Relaxed structures from a DFT study of an As vacancy near the interface of Al2O3 on cation-terminated In0.5Ga0.5As(001)

They can include metastable forms and reference structures, such as a clean host or a free molecule. Learned potentials proposed many of the starting structures, and made any amorphous part.

A periodic cell (Al116As95Ga56H4In56O196, charge +2, net moment 1 μB), relaxed in HSE06:
523
Lattice="11.849 11.7451 0 -11.849 11.7451 0 0.4268 0.5867 31.418" pbc="T T T"
Ga -2.731 3.189 0.04
In -5.324 5.638 0.008
O 7.607 10.406 0.024
In -11.393 11.848 0
In 0.459 11.872 0.048
In -5.37 17.258 0.045
O -4.006 10.56 0.103
Ga -2.767 14.849 0.117
Ga 2.621 3.243 0.2
Ga 2.633 15.095 0.234
In -0.404 6.623 0.262
In -0.332 18.224 0.278
In -5.715 11.783 0.441
In 6.139 11.833 0.388
Ga 8.857 9.19 0.608
Ga -8.944 9.171 0.827
Ga 2.931 9.213 0.843
Ga -2.889 9.261 0.809
As 4.364 4.665 1.529
As 4.378 16.517 1.512
As -1.572 4.73 1.649
As 7.597 13.646 1.571
As -4.31 7.449 1.744
As -4.206 13.513 1.671
As -1.594 16.424 1.686
As -4.302 19.14 1.734
As 1.576 7.487 1.813
As 10.423 10.696 1.765
As -10.195 13.358 1.808
As 1.681 13.414 1.811
As 1.548 19.219 1.841
As -1.31 10.764 1.861
As -7.419 10.613 1.998
As 4.453 10.704 2.023
Ga 9.268 12.439 2.891
In 0.082 3.235 3.077
In 5.763 8.731 3.062
In 0.043 14.928 3.138
In -5.932 14.953 3.083
In 5.884 15.049 3.092
Ga 3.091 6.046 3.172
Ga -2.948 6.077 3.245
Ga -2.826 12.075 3.236
Ga 3.111 17.844 3.208
In -5.844 8.948 3.27
In 0.076 9.111 3.293
Ga -2.978 17.752 3.271
In 0.046 20.889 3.261
Ga -8.838 12.069 3.381
Ga 2.976 12.114 3.426
As 1.687 4.613 4.638
As -4.214 10.509 4.629
As 1.7 16.352 4.623
As -1.515 1.851 4.713
As -4.326 4.625 4.68
As -7.492 7.588 4.741
As -1.54 7.573 4.673
As -7.396 13.511 4.726
As 4.479 13.531 4.722
As -1.534 13.551 4.726
As -4.329 16.306 4.703
As -1.55 19.304 4.653
As 4.306 7.537 4.788
As -10.165 10.504 4.756
As 1.675 10.529 4.789
In 6.071 11.875 6.032
In 0.069 0.269 6.116
In 0.086 6.114 6.111
Ga -2.886 9.06 6.149
In -5.81 11.96 6.131
In 0.121 17.829 6.124
Ga -2.951 3.227 6.187
Ga 3.036 3.183 6.17
In -5.86 6.128 6.176
In 5.982 6.054 6.165
Ga -8.818 9.053 6.234
In 0.04 12.032 6.177
Ga -2.914 14.926 6.217
Ga 3.047 14.952 6.188
Ga 3 9.08 6.259
Ga -2.652 20.468 6.476
As 1.647 1.722 7.624
As -1.523 4.667 7.608
As -4.26 7.608 7.624
As 1.64 7.568 7.649
As -7.431 10.541 7.634
As -1.536 10.531 7.624
As 4.44 10.537 7.624
As 10.313 10.551 7.614
As 7.592 13.392 7.584
As 1.677 13.473 7.631
As -1.51 16.408 7.625
As 4.402 16.41 7.646
As 1.653 19.316 7.646
As 4.377 4.644 7.655
As 7.526 7.512 7.718
As -4.263 13.434 7.655
In 0.054 3.192 9.1
Ga -2.881 6.138 9.084
Ga 3.022 6.118 9.114
In -5.856 9.063 9.115
In 0.041 9.059 9.101
Ga -8.816 12.003 9.092
Ga -2.885 11.98 9.125
Ga 3.046 12.011 9.101
Ga 8.935 11.99 9.134
In -5.858 14.917 9.109
In 0.076 14.928 9.114
In 5.998 14.901 9.071
Ga 3.039 17.863 9.12
In 0.064 20.791 9.113
In 5.968 9.081 9.158
Ga -2.859 17.817 9.154
As -4.245 4.653 10.528
As -10.204 10.541 10.55
As 1.654 10.529 10.54
As 1.639 4.677 10.565
As -1.521 7.574 10.58
As 4.402 7.554 10.586
As -4.253 10.514 10.582
As 7.598 10.513 10.597
As -1.508 13.45 10.582
As 10.333 13.449 10.573
As -7.461 13.469 10.571
As 4.408 13.472 10.567
As -4.256 16.386 10.585
As 1.652 16.426 10.571
As -1.516 19.32 10.591
As 4.414 19.313 10.576
Ga 3.015 3.215 12.009
Ga -2.9 9.024 12.045
Ga 2.991 9.031 11.99
In -5.816 12.034 12.03
In 6.033 12.039 12.044
Ga -2.862 14.943 12.042
Ga 3.027 14.961 12.011
Ga 8.975 14.961 12.019
Ga 2.997 20.776 11.985
In 0.079 6.136 12.089
In 6.036 6.13 12.088
Ga 8.954 9.022 12.061
In 0.086 11.983 12.072
In 11.922 11.989 12.079
In 0.091 17.877 12.099
In 6.042 17.864 12.059
As -7.465 10.506 13.365
As 4.389 10.499 13.368
As 1.639 1.804 13.489
As -1.498 4.635 13.542
As 4.404 4.646 13.49
As -1.538 10.479 13.496
As 10.309 10.483 13.507
As -4.238 13.532 13.5
As 1.649 13.545 13.485
As 7.618 13.542 13.496
As -1.495 16.383 13.549
As 4.414 16.395 13.485
As -4.211 7.562 13.573
As 1.653 7.63 13.557
As -4.21 19.314 13.589
As 1.658 19.382 13.558
Ga -8.784 12.013 14.774
Ga 3.069 12.009 14.773
In -5.868 9.13 14.885
In 5.982 9.136 14.9
Ga -2.865 12.023 14.904
Ga 8.984 12.032 14.911
Ga 3.056 17.861 14.944
Ga 3.05 6.113 14.951
In -5.883 14.938 15.007
In 5.968 14.94 15.005
In 0.078 3.22 15.099
Ga -2.833 6.057 15.076
In -0.045 8.996 15.063
In 0.084 14.961 15.095
Ga -2.832 17.8 15.085
In -0.042 20.743 15.069
As -10.263 10.709 16.229
As 1.59 10.701 16.225
As -4.408 10.755 16.308
As 7.447 10.758 16.319
As -7.338 13.22 16.34
As 4.519 13.216 16.335
As 4.501 7.564 16.384
As 4.498 19.314 16.379
As 1.756 4.7 16.496
As -1.481 13.34 16.484
As 10.372 13.342 16.494
As -4.219 16.285 16.534
As 7.635 16.284 16.528
As 1.762 16.445 16.487
As -1.46 7.439 16.677
As -1.461 19.187 16.68
Ga 2.899 9.053 17.417
Ga 2.895 20.802 17.415
Ga -3.091 9.109 17.498
Ga 8.761 9.111 17.515
Ga -8.768 14.658 17.646
Ga 3.083 14.655 17.632
In -5.432 6.453 17.792
In 6.417 6.454 17.807
In 0.42 0.513 18.031
In 0.417 12.256 18.014
Ga -2.98 14.563 18.006
Ga 8.873 14.569 18.009
O 1.537 7.998 18.168
O 1.525 19.751 18.16
In 0.494 6.196 18.309
In -5.755 12.139 18.29
In 6.101 12.141 18.293
In 0.493 17.941 18.295
O -4.468 8.164 18.391
O 7.385 8.164 18.408
O 1.633 2.133 18.599
O 1.629 13.878 18.582
O -3.997 13.239 18.929
O 7.863 13.238 18.932
O 4.354 15.083 18.94
H -2.207 3.722 19.02
O -7.5 15.086 18.956
H -2.207 15.459 19.016
O -9.016 10.023 19.089
O 2.843 10.017 19.092
O -3.078 10.158 19.118
O 8.772 10.159 19.135
O 3.41 6.035 19.527
O 3.403 17.774 19.504
Al 1.383 8.982 19.603
O -7.487 12.456 19.601
O 4.365 12.453 19.596
Al 1.367 20.734 19.595
O -6.097 10.265 19.668
O 5.757 10.265 19.68
O 0.76 4.64 19.768
Al 4.606 4.843 19.802
Al -4.608 9.303 19.756
Al 7.243 9.304 19.773
O 0.75 16.387 19.755
Al 4.605 16.588 19.784
O -5.754 17.583 19.796
O 6.093 17.581 19.779
O -0.308 9.353 19.852
O -0.188 11.78 19.928
O 11.673 11.779 19.95
O -0.326 21.099 19.854
Al 1.188 2.974 20.085
Al -1.632 10.643 20.124
Al 10.215 10.653 20.142
Al -7.787 10.797 20.141
Al 4.068 10.796 20.144
Al 1.181 14.719 20.066
O -0.019 6.974 20.471
O -0.034 18.722 20.471
Al -7.443 13.999 20.585
Al 4.409 14.003 20.569
O -0.346 2.515 20.826
Al -3.805 13.227 20.751
Al 8.055 13.227 20.754
O -0.351 14.258 20.808
O -5.543 13.957 20.905
O 6.314 13.954 20.899
O 2.299 20.074 20.944
Al 3.143 6.825 21.008
O 2.31 8.33 20.961
Al 3.136 18.57 20.982
O 2.638 2.95 21.101
O -2.245 12.24 21.113
O 9.611 12.245 21.124
O 2.634 14.693 21.078
O -4.618 8.216 21.192
O 7.229 8.221 21.212
Al 0.498 17.276 21.238
Al 0.506 5.53 21.251
Al -5.611 6.717 21.345
Al -0.801 8.353 21.341
Al -0.812 20.1 21.346
Al 6.239 6.72 21.362
O -2.222 9.543 21.407
O -7.051 15.779 21.387
O 4.796 15.774 21.366
O -2.229 21.307 21.437
O -3.246 14.851 21.49
O 8.61 14.851 21.495
Al -0.397 12.598 21.613
Al 11.459 12.604 21.635
O -8.626 10.636 21.79
O 3.227 10.636 21.797
Al -1.511 3.298 21.946
O -4.467 11.939 21.925
O 7.389 11.94 21.929
Al -1.518 15.04 21.926
Al -5.103 15.441 21.907
Al 6.753 15.441 21.896
O 2.167 5.676 22.001
O 4.598 6.949 21.999
O 2.163 17.423 21.982
O 4.592 18.687 21.969
O -0.837 4.92 22.235
O -7.506 12.95 22.177
O 4.345 12.958 22.163
O -0.848 16.663 22.22
O 6.981 17.191 22.338
Al 3.114 4.098 22.448
O -10.565 12.683 22.392
O 1.279 12.681 22.367
Al 3.108 15.84 22.422
O -4.867 17.193 22.354
O -1.91 7.399 22.472
Al -3.315 8.557 22.488
Al 8.524 8.566 22.515
O 0.381 9.058 22.527
Al 2.197 9.265 22.473
O -1.928 19.147 22.473
O 0.378 20.803 22.525
Al 2.194 21.01 22.455
Al -5.825 12.849 22.607
Al 6.026 12.856 22.593
Al -2.831 11.496 22.799
Al 9.021 11.492 22.81
Al -8.942 12.119 22.821
Al 2.906 12.131 22.798
O -0.947 11.448 23.016
O 10.903 11.451 23.032
O -0.806 14.075 23.236
O -0.802 2.327 23.254
O 6.572 14.455 23.349
O -5.278 14.451 23.358
Al -1.508 6.043 23.491
Al -1.515 17.782 23.475
O 1.652 3.759 23.622
O 2.923 8.117 23.643
O 1.639 15.505 23.587
O 2.929 19.865 23.614
O 4.203 4.788 23.698
O -3.258 9.964 23.66
O 8.579 9.969 23.693
O 4.197 16.522 23.671
Al 1.077 2.073 23.794
Al 3.848 6.585 23.8
O -4.208 7.688 23.832
Al -0.002 10.235 23.808
Al 1.066 13.82 23.765
Al 3.844 18.324 23.766
Al 0.003 21.98 23.81
O 7.63 7.695 23.862
Al -4.484 5.978 24.014
O -2.971 12.909 23.951
O 8.879 12.907 23.963
Al -4.482 17.724 24.028
O 1.829 10.345 24.064
O 1.836 22.093 24.051
O -2.835 5.171 24.23
O -2.836 16.921 24.237
O 2.823 13.062 24.333
O -0.038 6.372 24.443
O -5.642 12.219 24.376
O 6.199 12.227 24.366
O -9.016 13.051 24.36
O -0.05 18.124 24.42
Al -4.474 13.524 24.593
Al 7.374 13.532 24.588
Al 1.233 5.114 24.74
Al 1.222 16.866 24.699
O 5.293 18.553 24.74
O 5.284 6.819 24.794
Al -1.5 13.429 24.886
Al 10.348 13.425 24.907
Al -3.631 8.944 25.089
Al 8.216 8.946 25.126
Al 2.443 9.004 25.097
Al 2.452 20.742 25.073
O 0.276 1.478 25.246
O -0.777 9.563 25.235
O 0.275 13.21 25.215
Al 5.079 16.482 25.22
O -5.002 16.564 25.249
O 6.85 16.552 25.23
O 2.669 17.694 25.225
O -0.782 21.308 25.232
O 2.681 5.938 25.276
Al -6.777 16.491 25.258
O -5.456 9.562 25.395
O -2.325 7.564 25.54
O 6.388 9.574 25.456
O -2.33 19.309 25.565
Al -3.276 4.14 25.703
Al -0.392 7.783 25.7
Al -3.274 15.883 25.706
Al -0.391 19.529 25.694
O -1.585 3.355 25.785
Al 6.074 11.267 25.837
O -1.578 15.103 25.773
Al -6.412 8.17 25.879
Al 5.434 8.174 25.929
Al -5.744 11.244 25.85
Al -8.125 13.263 25.88
Al 3.699 13.286 25.854
O 4.632 14.847 25.95
O -7.213 14.849 25.974
O -3.984 14.268 26.062
O 7.853 14.264 26.068
O 1.299 8.331 26.221
O 3.772 8.813 26.221
O 1.3 20.077 26.19
O 3.776 20.535 26.195
O 1.06 4.331 26.33
O -2.057 12.248 26.272
O 9.776 12.239 26.295
O 1.061 16.08 26.287
O -7.234 11.864 26.542
O 4.586 11.891 26.532
O -3.207 9.7 26.682
O 8.665 9.675 26.734
Al -1.518 10.511 26.689
Al 10.346 10.5 26.701
Al 0.759 12.815 26.824
Al 0.763 1.082 26.856
O 4.568 17.164 26.899
Al 2.657 5.136 27.029
O 4.574 5.42 26.959
Al -2.42 6.655 27.042
Al 2.652 16.895 26.97
O -0.636 18.307 27.029
Al -2.391 18.363 27.042
Al -0.41 3.675 27.09
O -0.656 6.591 27.052
O -5.237 7.496 27.076
O 0.289 11.194 27.055
O -9.427 13.27 27.124
O 2.403 13.302 27.098
Al -0.391 15.421 27.068
O 0.277 22.949 27.061
O -3.076 5.043 27.244
O 6.624 7.531 27.152
O -4.868 12.061 27.203
O 6.928 12.058 27.211
O -3.077 16.773 27.252
Al -3.351 13.019 27.353
Al 8.463 12.999 27.367
Al 2.652 8.148 27.608
Al 2.652 19.879 27.573
Al -6.961 15.453 27.738
Al 4.86 15.491 27.706
O -0.291 2.084 27.894
O -0.273 13.832 27.861
O 1.991 6.494 28.01
Al -4.166 8.838 28.02
O 1.984 18.233 27.953
Al 7.823 8.752 28.096
Al 5.638 18.114 28.119
O 3.136 3.844 28.223
Al 5.644 6.365 28.163
O -0.98 9.47 28.208
O 3.105 15.626 28.184
O -0.91 21.141 28.18
Al -6.402 12.165 28.338
Al 5.384 12.274 28.317
Al 0.318 6.223 28.441
O 4.261 7.699 28.41
O 6.304 16.389 28.447
Al 0.341 17.945 28.413
O 4.213 19.355 28.392
O -2.939 7.464 28.453
O -5.712 9.724 28.473
O -6.903 13.884 28.468
O 4.889 13.95 28.475
O -2.994 14.407 28.535
O 8.849 14.406 28.532
O -5.532 16.381 28.481
O -2.861 19.133 28.496
Al 0.395 10.449 28.614
Al 0.41 22.18 28.605
O -0.083 4.517 28.68
O 1.997 9.57 28.696
Al -8.734 13.732 28.748
Al 3.061 13.792 28.728
Al -3.797 15.957 28.717
Al 8.041 15.967 28.692
O -0.07 16.251 28.667
O 2.016 21.313 28.658
O 6.419 9.734 28.763
O 9.121 12.018 28.839
O -2.603 12.052 28.816
O -8.095 11.941 29.141
O 3.709 11.967 29.101
Al -1.299 13.188 29.203
Al 10.459 13.152 29.198
Al -1.812 8.478 29.441
Al -6.613 8.59 29.427
Al 5.306 8.598 29.507
O -3.355 9.5 29.505
Al -1.683 20.155 29.465
O 8.698 9.455 29.564
Al 7.834 10.987 29.624
O -0.357 7.199 29.675
Al -8.777 10.503 29.737
Al 3.065 10.532 29.746
Al -3.785 11.147 29.749
O -0.081 11.806 29.711
O 11.708 11.773 29.702
O -0.277 18.904 29.685
O -5.652 7.121 29.753
O 6.183 7.077 29.816
O -5.314 12.065 29.82
O 6.449 12.151 29.786
O 1.737 2.128 29.904
O 1.73 13.935 29.922
Al 0.62 3.51 29.984
Al 0.621 15.309 30.021
O -3.52 4.77 30.406
O -3.535 16.455 30.459
O -0.981 2.677 30.551
O -7.643 9.402 30.575
O 4.237 9.457 30.584
O -0.964 14.441 30.567
H -7.709 14.958 30.687
H 4.109 15.075 30.669
O 1.465 4.604 31.063
O 1.446 16.438 31.088
O -1.381 8.79 31.178
O -9.701 10.787 31.209
O 2.185 10.833 31.24
O -1.313 20.436 31.232
